Relaxed crystal structures

Sc5Rh4Si10 (P4/mbm), relaxed in r2SCAN:
{"group": "P4/mbm", "cell": {"a": 12.341, "c": 4.044}, "sites": [["Sc", "2a", 0, 0, 0], ["Sc", "4h", 0.1137, 0.6137, 0.5], ["Sc", "4h", 0.3256, 0.8256, 0.5], ["Rh", "8i", 0.0205, 0.2458, 0], ["Si", "4g", 0.4341, 0.9341, 0], ["Si", "8i", 0.1637, 0.7992, 0], ["Si", "8j", 0.0039, 0.1537, 0.5]]}

Tm5Ir4Ge10 (P4/mbm), relaxed in r2SCAN:
{"group": "P4/mbm", "cell": {"a": 12.879, "c": 4.271}, "sites": [["Tm", "2a", 0, 0, 0], ["Tm", "4h", 0.1155, 0.6155, 0.5], ["Tm", "4h", 0.3273, 0.8273, 0.5], ["Ir", "8i", 0.0193, 0.246, 0], ["Ge", "4g", 0.4331, 0.9331, 0], ["Ge", "8i", 0.1647, 0.7997, 0], ["Ge", "8j", 0.0063, 0.1546, 0.5]]}

Sc5Rh4Ge10 (P4/mbm), relaxed in r2SCAN:
{"group": "P4/mbm", "cell": {"a": 12.732, "c": 4.123}, "sites": [["Sc", "2a", 0, 0, 0], ["Sc", "4h", 0.1129, 0.6129, 0.5], ["Sc", "4h", 0.3273, 0.8273, 0.5], ["Rh", "8i", 0.0205, 0.2467, 0], ["Ge", "4g", 0.4332, 0.9332, 0], ["Ge", "8i", 0.1638, 0.7994, 0], ["Ge", "8j", 0.0088, 0.1531, 0.5]]}

Tm5Rh4Si10 (P4/mbm), relaxed in r2SCAN:
{"group": "P4/mbm", "cell": {"a": 12.535, "c": 4.166}, "sites": [["Tm", "2a", 0, 0, 0], ["Tm", "4h", 0.1128, 0.6128, 0.5], ["Tm", "4h", 0.3245, 0.8245, 0.5], ["Rh", "8i", 0.0208, 0.2446, 0], ["Si", "4g", 0.4341, 0.9341, 0], ["Si", "8i", 0.1623, 0.7983, 0], ["Si", "8j", -0.001, 0.1582, 0.5]]}

Tm5Ir4Si10 (P4/mbm), relaxed in r2SCAN:
{"group": "P4/mbm", "cell": {"a": 12.52, "c": 4.206}, "sites": [["Tm", "2a", 0, 0, 0], ["Tm", "4h", 0.115, 0.615, 0.5], ["Tm", "4h", 0.3256, 0.8256, 0.5], ["Ir", "8i", 0.0198, 0.2449, 0], ["Si", "4g", 0.4337, 0.9337, 0], ["Si", "8i", 0.1645, 0.7987, 0], ["Si", "8j", 0.0033, 0.1557, 0.5]]}

Sc5Ir4Ge10 (P4/mbm), relaxed in r2SCAN:
{"group": "P4/mbm", "cell": {"a": 12.727, "c": 4.158}, "sites": [["Sc", "2a", 0, 0, 0], ["Sc", "4h", 0.1166, 0.6166, 0.5], ["Sc", "4h", 0.3284, 0.8284, 0.5], ["Ir", "8i", 0.019, 0.2473, 0], ["Ge", "4g", 0.4333, 0.9333, 0], ["Ge", "8i", 0.1658, 0.8001, 0], ["Ge", "8j", 0.0086, 0.1513, 0.5]]}
